Relaxed structures: Ti2RuPt5

One point defect at a time was put into Ti2RuPt5: Ti-on-Ru antisite; Pt vacancy (site 3 of 3); Ti-on-Pt antisite (site 3 of 3). The perfect cell has 32 atoms. Its lattice was held, and the atoms relaxed.

A neutral Ti-on-Ru antisite in Ti2RuPt5 (Pbam), 32-atom cell, relaxed in r2SCAN:
{"group": "C2/m", "cell": {"a": 11.063, "b": 7.736, "c": 11.071, "beta": 90.0}, "sites": [["Pt", "2c", 0, 0, 0.5], ["Pt", "2d", 0, 0.5, 0.5], ["Pt", "4i", 0.0026, 0, 0.2446], ["Pt", "4i", 0.0031, 0.5, 0.7511], ["Pt", "4i", 0.2458, 0, 0.0066], ["Pt", "4i", 0.2478, 0, 0.2528], ["Pt", "4i", 0.249, 0, 0.7487], ["Pt", "8j", 0.1214, 0.2498, 0.8808], ["Pt", "8j", 0.1247, 0.2505, 0.3768], ["Ru", "2b", 0, 0.5, 0], ["Ru", "4i", 0.2492, 0, 0.5003], ["Ti", "2a", 0, 0, 0], ["Ti", "8j", 0.1265, 0.2651, 0.1263], ["Ti", "8j", 0.1312, 0.2508, 0.6191]]}

A neutral Ti-on-Ru antisite in Ti2RuPt5 (Pbam), 32-atom cell, relaxed in PBEsol:
{"group": "C2/m", "cell": {"a": 11.002, "b": 7.695, "c": 11.008, "beta": 90.0}, "sites": [["Pt", "2c", 0, 0, 0.5], ["Pt", "2d", 0, 0.5, 0.5], ["Pt", "4i", 0.0016, 0, 0.2454], ["Pt", "4i", 0.0032, 0.5, 0.7512], ["Pt", "4i", 0.2466, 0, 0.0054], ["Pt", "4i", 0.2473, 0, 0.2525], ["Pt", "4i", 0.2497, 0, 0.7488], ["Pt", "8j", 0.1222, 0.2501, 0.8801], ["Pt", "8j", 0.1245, 0.2505, 0.3767], ["Ru", "2b", 0, 0.5, 0], ["Ru", "4i", 0.2492, 0, 0.5003], ["Ti", "2a", 0, 0, 0], ["Ti", "8j", 0.1254, 0.2627, 0.1257], ["Ti", "8j", 0.1312, 0.2506, 0.6195]]}

A neutral Pt vacancy (site 3 of 3) in Ti2RuPt5 (Pbam), 32-atom cell, relaxed in r2SCAN:
31
Lattice="-5.5316 0 -3.8681 5.5316 0 -3.8681 0 -11.0707 0" pbc="T T T"
Pt -0.035 -8.333 -5.802
Pt 2.727 -8.287 -5.802
Pt -0.01 -5.492 -5.802
Ru 2.746 -5.518 -5.802
Pt -2.682 -2.763 -5.802
Pt 2.76 -2.789 -5.802
Pt -2.748 -0.004 -5.802
Ru 0.007 -0.027 -5.802
Pt 2.764 -0.041 -5.802
Ti -1.249 -1.379 -3.956
Ti -4.227 -9.761 -3.885
Ti 1.305 -9.761 -3.851
Pt -1.387 -9.721 -3.857
Pt 4.144 -9.721 -3.879
Pt -4.168 -6.877 -3.865
Ti -1.463 -6.859 -3.87
Pt 1.363 -6.877 -3.871
Ti 4.068 -6.859 -3.866
Ti 1.419 -4.156 -3.927
Pt -1.371 -4.149 -3.88
Pt 4.16 -4.149 -3.857
Pt 1.379 -1.403 -3.893
Ti -4.113 -4.156 -3.81
Pt -4.153 -1.403 -3.843
Ti 4.283 -1.379 -3.78
Pt -0.034 -8.316 -1.934
Pt 2.734 -8.279 -1.934
Pt -0.009 -5.521 -1.934
Ru 2.762 -5.495 -1.934
Pt 0.031 -2.751 -1.934
Ru 0.024 -0.011 -1.934

A neutral Pt vacancy (site 3 of 3) in Ti2RuPt5 (Pbam), 32-atom cell, relaxed in PBEsol:
31
Lattice="-5.5009 0 -3.8475 5.5009 0 -3.8475 0 -11.0084 0" pbc="T T T"
Pt -0.034 -8.285 -5.771
Pt 2.712 -8.24 -5.771
Pt -0.012 -5.467 -5.771
Ru 2.732 -5.487 -5.771
Pt -2.676 -2.753 -5.771
Pt -2.733 -0.006 -5.771
Ru 0.01 -0.023 -5.771
Ti -4.202 -9.702 -3.86
Pt 4.119 -9.664 -3.857
Pt -1.363 -4.126 -3.859
Ti 1.411 -4.132 -3.904
Ti -1.249 -1.373 -3.927
Pt 1.376 -1.391 -3.872
Pt -1.382 -9.664 -3.838
Ti 1.299 -9.702 -3.835
Pt -4.145 -6.842 -3.845
Ti -1.452 -6.822 -3.849
Pt 1.356 -6.842 -3.85
Ti 4.049 -6.822 -3.846
Ti -4.09 -4.132 -3.791
Pt 4.138 -4.126 -3.836
Pt -4.125 -1.391 -3.823
Ti 4.252 -1.373 -3.768
Pt -0.034 -8.27 -1.924
Pt 2.718 -8.233 -1.924
Pt -0.008 -5.491 -1.924
Ru 2.745 -5.466 -1.924
Pt -2.748 -2.769 -1.924
Pt 0.032 -2.735 -1.924
Pt -2.75 -0.038 -1.924
Ru 0.019 -0.013 -1.924

A neutral Ti-on-Pt antisite (site 3 of 3) in Ti2RuPt5 (Pbam), 32-atom cell, relaxed in r2SCAN:
32
Lattice="-5.5316 0 -3.8681 5.5316 0 -3.8681 0 -11.0707 0" pbc="T T T"
Pt 2.679 -11.069 -5.802
Pt -0.035 -8.326 -5.802
Pt 2.718 -8.3 -5.802
Ru -2.725 -5.508 -5.802
Pt 0.078 -5.451 -5.802
Pt 2.736 -2.857 -5.802
Pt -2.65 -2.714 -5.802
Ti 0.088 -2.695 -5.802
Ru -0.112 -0.109 -5.802
Ti -3.982 -4.267 -3.968
Ti 4.132 -1.283 -3.974
Ti -4.245 -9.752 -3.888
Pt -1.397 -9.705 -3.864
Pt 4.135 -9.705 -3.872
Pt -4.156 -6.908 -3.864
Ti -1.443 -6.853 -3.854
Pt 1.376 -6.908 -3.873
Ti 4.089 -6.853 -3.883
Pt -1.306 -4.107 -3.867
Pt 4.226 -4.107 -3.869
Pt -4.183 -1.429 -3.879
Pt 1.349 -1.429 -3.857
Ti 1.286 -9.752 -3.849
Ti 1.549 -4.267 -3.769
Ti -1.4 -1.283 -3.763
Pt 2.733 -11.041 -1.934
Pt -0.036 -8.316 -1.934
Pt 2.744 -8.276 -1.934
Ru -2.738 -5.56 -1.934
Pt 0.016 -5.529 -1.934
Pt 0.034 -2.755 -1.934
Ru -0.029 -0.014 -1.934

A neutral Ti-on-Pt antisite (site 3 of 3) in Ti2RuPt5 (Pbam), 32-atom cell, relaxed in PBEsol:
32
Lattice="-5.5009 0 -3.8475 5.5009 0 -3.8475 0 -11.0084 0" pbc="T T T"
Pt -0.036 -8.279 -5.771
Pt 2.704 -8.251 -5.771
Ru -2.716 -5.479 -5.771
Pt 0.067 -5.432 -5.771
Pt 2.726 -2.832 -5.771
Pt -2.645 -2.709 -5.771
Ti 0.078 -2.692 -5.771
Ru -0.093 -0.09 -5.771
Pt 2.679 -0.002 -5.771
Ti -4.219 -9.697 -3.863
Pt 4.11 -9.647 -3.852
Pt 1.366 -6.869 -3.851
Ti 4.066 -6.818 -3.858
Ti -3.975 -4.234 -3.932
Pt 4.195 -4.089 -3.85
Pt -4.152 -1.414 -3.857
Ti 4.119 -1.283 -3.94
Ti 1.282 -9.697 -3.832
Pt -1.391 -9.647 -3.843
Pt -4.135 -6.869 -3.844
Ti -1.435 -6.818 -3.837
Ti 1.526 -4.234 -3.763
Pt -1.306 -4.089 -3.845
Pt 1.349 -1.414 -3.838
Ti -1.382 -1.283 -3.755
Pt 2.729 -10.985 -1.924
Pt -0.035 -8.269 -1.924
Pt 2.727 -8.232 -1.924
Ru -2.731 -5.523 -1.924
Pt 0.014 -5.497 -1.924
Pt 0.035 -2.738 -1.924
Ru -0.02 -0.012 -1.924
